Relaxed structures: amorphous SiO2/HfO2 with an oxide layer of 50% Pr and 50% V

Each slab has the added oxide between SiO2 below and HfO2 above. Learned potentials melted, quenched and relaxed it. DFT then relaxed only its middle, for up to 12 steps.

A slab (Hf24O112Pr4Si24V4), relaxed in r2SCAN:
168
Lattice="10.5 0 0 0 10.5 0 0 0 30" pbc="T T F"
O 4.412 6.795 5.42
O 7.144 5.593 5.521
O 6.762 8.245 5.559
O 9.366 8.758 5.568
O 1.712 7.989 5.75
O 7.743 0.365 5.754
Si 6.051 6.814 5.935
O 9.973 4.476 6.002
O 1.966 5.513 5.956
Si 2.872 6.86 6.14
Si 7.913 9.271 6.148
O 7.751 3.126 6.299
Si 8.308 4.665 6.325
O 5.55 1.588 6.429
Si 0.274 8.526 6.388
Si 7.18 1.645 6.629
Si 0.908 4.649 6.862
O 0.64 10.018 6.879
O 3.124 0.401 6.98
O 1.903 3.441 7.385
Si 4.538 0.977 7.547
O 5.881 6.712 7.547
O 10.245 7.582 7.587
O 8.402 5.485 7.722
O 3.268 7.054 7.718
Si 1.796 0.036 7.85
O 7.734 9.245 7.797
O 4.245 4.676 7.922
O 7.498 1.3 8.207
O 0.429 5.288 8.294
Si 4.544 6.226 8.305
Si 3.195 3.532 8.397
Si 9.655 6.299 8.372
O 5.365 10.351 8.398
O 4.045 2.17 8.505
O 1.057 1.199 8.745
Si 6.973 10.341 8.756
O 2.264 9.379 8.896
O 2.769 3.855 9.929
O 4.771 6.456 9.92
O 9.665 6.766 9.935
Si 0.578 1.2 10.266
O 6.769 9.903 10.307
Si 2.305 9.296 10.487
O 9.565 0.658 10.594
O 0.492 2.765 10.63
O 3.884 9.353 10.797
O 1.553 7.922 10.87
O 1.568 0.154 11.056
Si 1.614 3.858 11.057
Si 0.366 6.808 11.086
O 1.032 5.338 11.164
Si 5.411 9.575 11.241
Si 5.428 6.531 11.438
O 6.883 5.944 11.652
O 5.785 8.135 11.891
O 5.346 0.301 12.282
V 9.211 0.707 12.334
O 2.079 3.268 12.503
O 10.18 7.153 12.484
O 7.651 1.424 12.629
O 4.343 6.062 12.576
O 9.082 9.688 12.83
O 10.486 1.588 13.158
Pr 7.959 7.306 13.17
Si 6.41 0.699 13.422
Si 1.471 2.272 13.635
O 2.398 0.926 13.769
O 2.071 6.215 13.819
O 1.116 9.011 14.035
Si 3.69 5.836 14.06
O 6.85 9.876 14.25
O 7.506 5.292 14.363
V 0.853 7.304 14.422
O 5.78 1.506 14.673
O 3.957 4.419 14.727
Si 2.053 10.175 14.747
O 9.769 6.732 14.816
O 8.344 2.659 14.92
O 1.21 2.945 15.047
O 3.472 9.45 15.027
O 4.182 6.947 15.168
V 8.053 4.194 15.479
Si 4.161 8.329 15.988
V 6.13 10.458 15.959
O 1.305 0.232 16.071
O 1.245 7.279 16.102
O 5.728 8.747 16.192
Pr 4.889 3.042 16.255
O 9.597 4.477 16.285
Pr 10.126 1.979 16.362
O 7.5 0.448 16.797
O 4.785 0.641 16.785
O 6.936 4.052 16.818
Hf 9.973 6.365 16.876
O 8.446 7.522 16.975
O 3.46 8.45 17.444
Pr 2.496 0.464 18.175
O 3.676 2.671 18.3
O 1.019 2.476 18.42
O 8.866 2.273 18.482
O 0.944 5.826 18.468
O 3.527 5.684 18.607
O 8.903 5.665 18.586
O 6.324 2.304 18.725
O 1.151 9.08 18.675
O 8.902 9.452 18.7
O 6.388 5.856 18.758
Hf 2.326 7.418 18.826
Hf 7.7 7.633 18.829
O 6.391 9.29 18.761
Hf 7.654 0.552 18.995
Hf 7.575 4.041 18.962
Hf 2.402 4.06 19.029
O 3.982 0.437 19.948
Hf 10.269 2.267 20.13
O 3.854 7.704 20.127
Hf 4.946 2.269 20.157
Hf 4.997 5.835 20.165
Hf 10.194 5.772 20.217
Hf 10.303 9.37 20.157
O 9.136 7.537 20.297
Hf 5.126 9.289 20.274
O 9.073 3.988 20.406
O 1.109 0.591 20.529
O 9.084 0.641 20.464
O 3.809 3.993 20.481
O 1.119 4.066 20.604
O 6.339 4.059 20.613
O 1.182 7.383 20.618
O 6.397 0.569 20.68
O 6.354 7.53 20.688
O 5.231 2.292 22.311
O 10.485 2.29 22.287
O 5.23 5.791 22.31
O 10.483 5.789 22.287
O 5.23 9.29 22.311
O 10.483 9.289 22.287
O 2.513 2.283 22.497
O 7.758 2.293 22.495
O 2.512 5.785 22.494
O 7.757 5.79 22.496
O 2.513 9.286 22.497
O 7.755 9.291 22.497
Hf 1.398 0.535 22.775
Hf 6.643 0.541 22.792
Hf 1.398 4.035 22.773
Hf 6.643 4.04 22.793
Hf 1.397 7.536 22.773
Hf 6.643 7.539 22.793
Hf 3.978 2.284 23.894
Hf 9.235 2.29 23.875
Hf 3.977 5.785 23.892
Hf 9.235 5.789 23.875
Hf 3.978 9.284 23.894
Hf 9.234 9.289 23.875
O 0.026 0.539 24.243
O 0.028 4.036 24.243
O 0.027 7.54 24.242
O 2.83 0.534 24.315
O 5.273 0.538 24.267
O 8.087 0.542 24.31
O 2.83 4.035 24.31
O 5.274 4.038 24.269
O 8.088 4.042 24.311
O 2.83 7.534 24.311
O 5.274 7.536 24.268
O 8.088 7.539 24.309

A slab (Hf24O112Pr4Si24V4), relaxed in r2SCAN:
168
Lattice="10.5 0 0 0 10.5 0 0 0 30" pbc="T T F"
O 4.008 6.889 5.394
O 0.987 2.714 5.532
O 1.86 5.415 5.52
O 1.375 8.033 5.577
O 0.278 0.039 5.724
O 5.607 4.732 5.764
O 6.736 7.254 5.778
O 9.162 8.438 5.932
Si 2.464 6.873 5.99
O 5.872 1.86 6.115
Si 5.41 6.345 6.088
Si 0.933 4.253 6.153
Si 0.179 8.973 6.231
O 9.908 4.815 6.259
Si 1.073 1.298 6.383
O 6.916 9.828 6.377
O 2.594 0.757 6.604
Si 6.163 3.413 6.581
O 7.766 3.491 6.6
Si 7.649 8.38 6.569
Si 6.219 0.589 7.112
Si 8.824 4.387 7.399
O 2.664 7.051 7.61
O 1.383 4.031 7.683
O 5.21 6.527 7.686
O 4.829 0.07 7.808
O 0.377 8.959 7.829
O 0.527 1.597 7.913
Si 3.307 0.58 8.059
O 5.564 3.476 8.082
O 8.032 5.595 8.079
O 7.292 1.156 8.224
O 7.77 8.082 8.18
Si 3.836 6.4 8.537
O 9.531 3.603 8.639
O 3.392 2.081 8.682
Si 0.557 3.048 8.661
O 3.46 4.846 8.66
Si 4.21 3.451 8.945
O 2.446 10.055 9.022
Si 7.824 6.787 9.166
Si 1 9.376 9.265
Si 7.443 1.148 9.87
O 4.01 7.158 9.926
O 1.213 2.924 10.114
O 9.128 6.881 10.121
O 0.15 10.493 10.102
O 0.93 5.491 10.245
O 6.557 6.564 10.205
O 1.01 8.074 10.222
O 8.597 2.146 10.431
O 4.842 3.625 10.416
O 8.042 10.224 10.433
O 6.12 1.494 10.793
Si 0.133 6.823 10.778
Si 5.149 6.85 11.034
Si 1.028 4.157 11.151
Si 9.472 10.493 11.176
Si 5.786 2.931 11.53
O 10.034 3.849 11.786
O 5.254 8.207 11.935
O 7.282 3.489 12.015
O 4.546 5.681 11.989
Si 8.841 2.689 12.058
O 2.292 4.141 12.151
O 9.759 9.225 12.207
O 10.468 6.562 12.345
O 9.441 1.128 12.4
O 4.782 3.173 12.805
Si 3.766 4.499 12.815
Pr 8.685 5.478 13.286
O 6.83 6.679 13.283
Si 6.095 8.075 13.308
O 7.199 9.344 13.332
V 8.872 9.248 13.695
O 8.952 3.079 13.789
O 3.439 4.942 14.318
O 9.12 7.714 14.31
O 5.276 8.33 14.675
O 9.222 10.186 15.095
Pr 10.118 1.947 15.317
O 1.925 1.195 15.396
O 8.249 5.408 15.801
Pr 2.553 5.45 16.279
O 3.412 9.602 16.454
Pr 9.198 7.933 16.591
Hf 5.13 8.501 16.589
V 2.171 0.224 16.702
O 1.146 3.49 16.75
O 6.303 3.39 16.94
V 7.778 4.238 16.934
O 0.686 6.82 17.011
O 0.618 10.022 17.022
O 8.972 3.063 17.116
O 4.384 6.775 17.211
O 6.925 7.651 17.405
O 6.13 10.218 17.407
O 2.279 1.001 18.328
O 7.375 4.987 18.537
Hf 0.723 3.445 18.631
O 2.089 5.152 18.677
O 4.785 1.486 18.841
O 10.016 5.087 18.85
Hf 5.821 6.651 18.833
O 10.256 1.562 18.94
O 4.809 4.843 18.92
O 1.971 8.54 18.912
O 9.854 8.495 18.852
O 4.896 8.672 18.901
V 5.924 10.469 19.035
O 7.203 1.388 19.131
Hf 6.001 3.156 19.1
Hf 0.853 6.792 19.06
Hf 0.713 10.193 19.155
O 7.156 9.624 19.964
O 2.202 3.145 20.121
O 7.439 6.791 20.235
Hf 3.342 1.462 20.304
Hf 8.8 1.7 20.347
Hf 3.344 4.968 20.319
Hf 8.647 5.067 20.318
Hf 3.406 8.52 20.34
Hf 8.611 8.412 20.426
O 7.468 3.395 20.506
O 2.257 6.729 20.608
O 2.122 10.342 20.645
O 4.739 6.768 20.705
O 4.696 3.187 20.816
O 9.96 3.345 20.792
O 9.986 6.771 20.81
O 4.719 10.328 20.764
O 9.784 10.29 20.771
O 8.811 1.529 22.449
O 8.814 5.031 22.446
O 8.81 8.539 22.447
O 3.56 1.526 22.461
O 3.56 5.025 22.461
O 3.557 8.533 22.461
O 0.843 5.027 22.648
O 6.088 5.03 22.647
O 6.086 8.53 22.648
O 0.842 1.53 22.652
O 6.088 1.527 22.655
O 0.84 8.531 22.654
Hf 4.975 3.278 22.941
Hf 10.228 3.278 22.932
Hf 4.974 6.779 22.942
Hf 10.23 6.779 22.93
Hf 4.972 10.278 22.944
Hf 10.226 10.281 22.934
Hf 2.312 1.526 24.047
Hf 7.566 1.528 24.037
Hf 2.311 5.024 24.045
Hf 7.565 5.03 24.031
Hf 2.31 8.528 24.047
Hf 7.563 8.53 24.033
O 3.608 3.274 24.417
O 8.859 3.28 24.402
O 3.609 6.777 24.417
O 8.861 6.782 24.399
O 3.608 10.277 24.422
O 8.86 10.281 24.41
O 1.164 3.279 24.468
O 6.419 3.282 24.462
O 1.167 6.776 24.463
O 6.42 6.781 24.461
O 1.164 10.28 24.468
O 6.418 10.277 24.466

A slab (Hf24O112Pr4Si24V4), relaxed in r2SCAN:
168
Lattice="10.5 0 0 0 10.5 0 0 0 30" pbc="T T F"
O 7.545 0.778 5.451
O 10.329 0.141 5.567
O 1.851 8.677 5.679
O 4.796 1.503 5.795
O 2.276 0.732 5.945
O 2.401 5.958 5.897
O 6.737 3.185 5.963
Si 8.825 0.057 6.18
Si 6.364 1.635 6.208
O 4.416 7.71 6.181
O 8.548 8.969 6.175
Si 2.773 7.508 6.333
Si 1.202 10.078 6.273
O 6.147 5.694 6.375
O 2.776 3.269 6.455
Si 3.366 1.736 6.562
O 0.393 4.509 6.911
Si 2.027 4.667 6.865
Si 6.69 4.343 7.076
O 9.346 6.672 7.116
Si 5.548 6.995 7.137
Si 8.456 7.984 7.441
O 8.212 4.478 7.619
O 6.854 7.806 7.649
O 8.913 0.657 7.712
Si 9.656 5.201 7.727
O 6.475 1.238 7.791
O 2.497 7.604 7.932
O 0.888 9.844 7.863
O 3.584 1.217 8.078
O 5.593 3.934 8.218
O 2.55 5.073 8.353
O 4.798 6.534 8.497
O 9.142 8.653 8.745
Si 7.773 1.135 8.774
Si 3.217 6.475 8.843
Si 0.05 9.358 9.165
O 10.115 5.268 9.274
O 8.394 2.429 9.505
Si 3.935 0.845 9.624
Si 5.385 3.576 9.813
O 7.386 0.089 9.925
O 0.736 8.071 9.86
O 4.822 9.981 9.914
O 4.966 2.03 10.043
O 0.101 0.046 10.279
O 2.924 6.503 10.441
O 4.173 4.349 10.49
O 2.631 0.653 10.587
O 6.717 3.932 10.677
O 1.495 4.211 10.812
Si 0.071 4.992 10.791
Si 6.165 10.026 10.831
Si 8.132 3.17 10.933
Si 2.877 5.012 11.139
Si 1.31 0.11 11.405
O 9.329 4.153 11.392
Si 0.413 7.913 11.436
O 6.754 8.648 11.477
O 0.401 6.31 11.712
O 9.392 8.332 11.784
O 1.413 9.074 12.041
O 5.923 0.509 12.129
O 8.049 2.109 12.124
Si 8.023 8.698 12.52
O 0.947 1.116 12.61
O 3.025 5.008 12.741
Si 7.234 1.016 12.985
O 8.162 10.189 13.139
O 7.78 7.646 13.727
Si 0.919 1.105 14.26
O 6.836 1.679 14.37
V 2.933 5.676 14.361
O 1.848 6.932 14.4
O 2.282 1.85 14.806
O 4.488 6.144 14.757
O 0.672 10.131 14.808
O 10.376 2.143 15.001
O 7.788 5.314 15.217
V 7.781 6.954 15.335
Pr 4.606 1.458 15.428
O 2.602 4.526 15.614
O 3.472 9.596 15.847
Pr 8.165 3.01 15.897
O 5.641 3.656 15.879
O 6.164 9.993 15.928
O 6.236 7.252 16.147
Pr 1.381 8.497 16.073
Hf 1.279 3.128 16.308
O 10.179 4.279 16.307
O 9.114 7.391 16.279
Hf 5.181 5.32 16.602
O 8.826 0.504 16.898
Hf 4.809 8.625 16.875
O 3.277 7.082 17.021
V 7.129 0.142 17.234
O 3.309 2.057 17.234
O 6.35 1.585 17.328
O 6.826 5.513 17.936
O 0.857 2.038 18.101
Pr 9.539 5.609 18.096
O 6.723 9.201 18.22
O 8.488 3.307 18.334
O 1.309 4.596 18.344
O 4.177 4.699 18.313
O 4.14 9.88 18.4
O 1.119 9.978 18.351
Hf 2.711 0.869 18.611
O 0.833 7.264 18.616
Hf 9.913 0.715 18.671
Hf 2.648 6.118 18.724
O 5.026 7.248 18.686
O 7.981 0.708 19.317
V 6.523 6.448 19.402
O 8.152 7.173 19.413
O 2.826 2.331 19.998
Hf 0.942 3.504 20.037
Hf 4.427 3.607 20.03
Hf 1.164 8.72 20.015
O 6.024 2.529 20.066
Hf 7.991 2.709 20.097
Hf 4.534 8.819 20.121
Hf 7.683 9.166 20.058
O 2.854 7.569 20.17
O 9.769 9.634 20.21
O 10.008 1.972 20.296
O 9.836 4.717 20.427
O 2.671 4.884 20.537
O 6.095 5.125 20.48
O 2.664 10.111 20.503
O 6.031 10.206 20.629
O 6.206 7.75 20.681
O 0.942 3.722 22.176
O 4.443 3.722 22.173
O 7.945 3.724 22.172
O 0.935 8.973 22.169
O 4.444 8.972 22.169
O 7.954 8.974 22.169
O 0.942 1.001 22.363
O 4.443 0.997 22.364
O 7.945 1 22.36
O 0.94 6.248 22.365
O 4.442 6.247 22.366
O 7.943 6.25 22.36
Hf 2.69 5.133 22.659
Hf 6.193 5.134 22.655
Hf 9.691 5.131 22.656
Hf 2.69 10.386 22.652
Hf 6.196 10.385 22.65
Hf 9.693 10.381 22.654
Hf 0.942 2.466 23.758
Hf 4.444 2.469 23.755
Hf 7.945 2.467 23.754
Hf 0.94 7.72 23.753
Hf 4.443 7.719 23.752
Hf 7.944 7.719 23.751
O 2.693 3.762 24.131
O 6.194 3.761 24.126
O 9.689 3.759 24.13
O 2.689 9.013 24.12
O 6.195 9.012 24.12
O 9.693 9.011 24.131
O 2.692 1.321 24.179
O 6.194 1.32 24.178
O 9.693 1.316 24.181
O 2.691 6.573 24.18
O 6.193 6.572 24.179
O 9.69 6.568 24.181

A slab (Hf24O112Pr4Si24V4), relaxed in r2SCAN:
168
Lattice="10.5 0 0 0 10.5 0 0 0 30" pbc="T T F"
O 6.318 6.711 5.348
O 3.939 5.173 5.371
O 8.316 8.392 5.527
O 1.421 1.264 5.602
O 9.181 1.003 5.668
O 1.202 4.577 5.666
O 3.978 0.631 5.803
O 5.67 9.144 5.835
O 0.269 9.429 5.803
O 8.992 4.563 5.864
O 10.44 6.802 5.874
O 6.534 1.057 6.027
Si 5.37 5.598 6.04
Si 6.825 8.054 6.109
Si 0.126 0.5 6.185
O 6.305 4.277 6.196
Si 9.786 8.22 6.233
Si 2.709 4.539 6.259
Si 10.389 5.257 6.347
Si 5.329 0.082 6.477
Si 2.78 1.459 6.471
O 3.137 3.019 6.556
Si 7.97 1.132 6.75
Si 7.769 4.099 6.854
O 8.038 2.604 7.385
O 4.993 6.322 7.44
O 2.613 5.385 7.643
O 7.034 8.044 7.738
O 0.086 0.824 7.798
O 9.595 8.329 7.848
O 8.042 10.459 7.861
O 2.591 0.856 7.972
O 10.423 5.112 7.982
O 5.168 0.045 8.1
O 7.86 4.992 8.204
Si 8.206 8.943 8.427
Si 3.793 6.082 8.483
Si 1.27 0.757 8.899
Si 9.235 4.966 9.073
O 3.045 7.433 9.104
O 4.379 2.391 9.33
Si 5.184 0.95 9.508
O 1.583 9.769 9.548
O 4.336 5.076 9.631
O 6.742 1.228 9.904
O 2.13 3.84 9.918
O 9.837 3.786 10.022
O 8.394 8.778 10.033
O 8.943 6.193 10.107
Si 2.021 8.3 10.051
O 0.878 1.655 10.163
Si 3.768 3.636 10.179
O 0.53 7.619 10.282
Si 0.779 3.224 10.509
Si 9.467 7.61 10.635
O 4.703 0.003 10.718
O 2.672 8.223 11.549
Pr 6.877 10.28 11.537
O 4.007 3.401 11.737
O 0.822 3.487 12.155
O 9.17 7.903 12.211
O 8.845 0.695 12.329
O 2.644 5.841 12.942
Si 2.425 7.396 12.908
O 9.952 5.673 13.104
O 8.875 3.286 13.153
Si 10.234 4.109 13.217
O 6.819 1.675 13.535
Si 8.505 1.714 13.473
Si 9.964 7.257 13.484
O 0.979 7.816 13.538
Pr 3.046 3.747 13.659
O 3.581 7.969 13.982
O 5.264 10.159 13.953
Si 5.604 1.203 14.473
O 4.365 2.124 14.627
O 0.62 3.937 14.625
O 9.088 1.404 14.931
O 9.255 7.58 14.891
V 4.417 9.007 15.01
O 8.766 4.429 15.831
O 6.247 0.827 15.993
O 5.399 4.807 16.003
O 5.572 8.229 16.015
O 3.376 9.752 16.051
V 10.416 4.396 16.235
O 2.808 3.89 16.584
Pr 9.769 0.669 16.846
O 0.257 5.951 16.782
Hf 9.549 7.74 16.868
Hf 7.112 4.799 16.962
O 0.569 8.996 17.039
O 1.612 0.941 17.147
O 8.168 9.277 17.212
V 4.104 4.853 17.288
O 3.577 6.351 17.318
O 0.319 3.188 17.359
O 7.553 6.749 17.478
V 6.078 1.51 17.557
O 4.66 2.302 17.553
O 7.372 2.708 17.552
Hf 6.377 8.587 17.813
Hf 2.293 9.743 17.93
Hf 2.355 2.517 18.123
O 5.703 4.832 18.492
O 4.033 8.661 18.495
O 5.991 0.077 18.643
O 8.652 4.691 18.609
O 9.207 1.291 19.049
O 9.578 7.572 18.968
O 3.297 0.846 19.082
O 3.377 4.156 19.073
Hf 8.157 3 19.627
O 6.254 7.574 19.62
O 1.104 9.845 19.643
Hf 8.042 6.302 19.667
O 6.268 2.309 19.933
O 1.272 2.543 19.877
O 2.039 7.23 20.225
Hf 4.136 7.788 20.242
Hf 4.779 0.894 20.379
Hf 5.227 4.222 20.43
Hf 0.02 0.95 20.52
Hf 0.207 8.09 20.539
O 7.165 4.722 20.616
Pr 1.716 4.742 20.741
O 4.06 2.642 21.14
O 4.136 5.865 21.061
O 9.576 6.289 21.064
O 4.216 9.584 21.102
O 9.572 9.679 21.142
O 9.358 2.606 21.158
O 0.239 0.859 22.747
O 5.489 0.86 22.749
O 0.239 4.369 22.744
O 5.489 4.365 22.748
O 0.241 7.867 22.746
O 5.49 7.866 22.748
O 2.962 0.87 22.942
O 8.211 0.871 22.942
O 2.962 4.369 22.943
O 8.211 4.369 22.941
O 2.962 7.868 22.941
O 8.213 7.868 22.942
Hf 4.076 2.619 23.235
Hf 9.325 2.621 23.231
Hf 4.077 6.12 23.232
Hf 9.328 6.119 23.229
Hf 4.078 9.619 23.231
Hf 9.328 9.619 23.23
Hf 1.491 0.866 24.331
Hf 6.742 0.867 24.333
Hf 1.491 4.368 24.331
Hf 6.742 4.368 24.333
Hf 1.491 7.867 24.331
Hf 6.743 7.867 24.332
O 0.199 2.62 24.701
O 5.449 2.618 24.706
O 0.198 6.12 24.703
O 5.449 6.122 24.704
O 0.198 9.619 24.703
O 5.449 9.619 24.704
O 2.639 2.618 24.759
O 7.89 2.62 24.758
O 2.639 6.118 24.756
O 7.891 6.117 24.757
O 2.639 9.618 24.755
O 7.89 9.618 24.755

A slab (Hf24O112Pr4Si24V4), relaxed in r2SCAN:
168
Lattice="10.5 0 0 0 10.5 0 0 0 30" pbc="T T F"
O 1.486 5.811 5.353
O 1.448 0.438 5.647
O 2.027 2.975 5.609
O 0.643 8.482 5.71
O 9.312 0.175 6.028
O 3.98 1.221 6.024
O 10.128 4.132 6.106
Si 1.259 4.335 6.067
O 6.756 0.891 6.19
Si 2.407 1.551 6.343
Si 1.515 7.2 6.262
O 5.111 9.277 6.271
Si 0.287 9.986 6.269
O 3.102 7.544 6.476
Si 5.26 0.381 6.595
Si 8.188 0.898 7.002
Si 4.492 8.036 7.154
O 8.543 2.497 7.329
O 7.865 5.227 7.283
O 5.612 6.841 7.35
Si 9.067 4.085 7.362
O 1.867 4.511 7.57
O 0.76 6.857 7.669
O 0.387 9.993 7.892
O 2.063 1.444 7.973
Si 6.961 6.324 8.148
O 5.217 0.581 8.196
O 8.077 10.421 8.347
Si 0.943 5.465 8.49
O 10.018 4.666 8.613
O 7.754 7.709 8.581
O 4.125 8.691 8.611
Si 0.948 0.635 8.894
O 10.377 1.841 9.339
Si 7.697 9.157 9.271
Si 4.861 9.972 9.304
O 6.605 5.472 9.465
O 1.824 5.703 9.812
O 6.213 9.31 9.814
O 8.26 3.428 10.165
O 1.311 0.027 10.366
Si 9.58 2.553 10.587
Si 7.615 4.881 10.614
O 8.482 9.374 10.672
O 4.036 10.16 10.66
O 8.721 5.949 11.007
O 3.171 7.529 11.144
Si 2.638 6.002 11.174
O 9.045 1.325 11.514
O 0.019 3.531 11.494
O 3.906 5.014 11.473
O 6.572 0.731 11.72
Si 3.703 8.948 11.727
Si 8.084 0.048 11.757
O 6.59 4.612 11.838
Si 1.108 10.086 11.961
O 0.169 8.845 12.161
O 1.504 5.688 12.301
Si 5.103 4.451 12.411
O 4.968 2.825 12.589
O 2.555 9.678 12.565
Si 0.649 4.368 12.748
Pr 9.201 7.233 12.737
O 4.942 8.642 12.748
Si 5.752 1.45 12.91
O 0.662 0.811 13.002
O 8.27 9.816 13.173
O 1.672 3.297 13.447
O 4.733 0.535 13.729
O 10.091 5.004 13.808
O 5.12 5.201 13.868
O 6.973 1.798 14.04
O 7.3 6.856 13.961
Si 1.213 1.89 14.109
V 4.752 9.348 14.386
Si 6.373 5.85 14.721
Pr 9.124 0.276 14.982
O 2.283 1.148 15.03
O 10.366 2.233 15.006
O 7.333 4.456 15.023
O 3.446 8.515 14.968
O 6.132 8.99 15.283
V 6.626 2.881 15.385
O 5.085 2.785 15.943
O 10.339 8.755 15.872
Pr 9.687 4.257 16.018
O 5.97 6.173 16.266
O 4.461 0.003 16.365
O 2.39 3.548 16.361
O 7.749 2.44 16.542
O 8.789 6.564 16.647
Hf 3.332 1.642 16.657
O 2.057 6.352 16.694
O 8.138 9.656 16.718
V 9.175 8.214 17.017
Pr 2.335 8.772 16.991
Hf 6.046 9.587 17.293
V 2.161 4.855 17.43
O 1.896 0.617 17.753
O 0.532 4.504 18.02
Hf 6.964 5.903 17.951
O 4.565 8.423 18.017
O 7.387 7.976 18.189
O 9.033 1.452 18.397
O 5.972 4.208 18.433
O 8.516 4.481 18.411
O 6.45 0.744 18.464
O 10.072 8.222 18.498
O 4.001 1.507 18.64
O 3.339 4.693 18.616
Hf 7.433 2.661 18.801
O 2.276 8.067 19.302
Hf 2.223 1.156 19.702
O 5.927 6.552 19.684
Hf 10.121 4.414 19.913
O 0.702 2.504 19.976
Hf 4.215 7.975 19.959
Hf 5.197 0.844 20.138
Hf 9.728 0.953 20.105
Hf 4.677 4.378 20.086
Hf 0.555 7.978 20.239
Hf 7.458 8.053 20.186
O 5.882 9.329 20.224
O 0.809 10.207 20.158
O 0.663 6.033 20.296
O 6.077 2.639 20.36
O 8.687 2.819 20.564
O 8.568 6.423 20.584
O 8.642 9.687 20.605
O 3.483 10.085 20.562
O 3.45 2.731 20.66
O 3.647 6.165 20.699
O 4.728 1.021 22.25
O 9.975 1.03 22.238
O 4.732 4.523 22.247
O 9.977 4.527 22.241
O 9.979 8.024 22.242
O 4.732 8.015 22.253
O 2.201 1.016 22.434
O 7.447 1.031 22.442
O 2.201 4.515 22.436
O 7.45 4.532 22.447
O 2.205 8.014 22.441
O 7.45 8.027 22.445
Hf 3.318 2.767 22.727
Hf 8.563 2.78 22.727
Hf 3.32 6.264 22.731
Hf 8.565 6.279 22.731
Hf 3.318 9.767 22.732
Hf 8.562 9.78 22.725
Hf 0.728 1.018 23.822
Hf 5.979 1.026 23.835
Hf 0.729 4.516 23.825
Hf 5.979 4.526 23.837
Hf 0.73 8.016 23.826
Hf 5.981 8.023 23.84
O 1.877 2.764 24.249
O 4.685 2.775 24.204
O 9.935 2.775 24.198
O 1.874 6.263 24.25
O 4.682 6.267 24.213
O 9.933 6.274 24.204
O 1.873 9.766 24.249
O 4.682 9.773 24.211
O 9.932 9.779 24.196
O 7.128 2.777 24.257
O 7.127 6.279 24.263
O 7.125 9.777 24.255
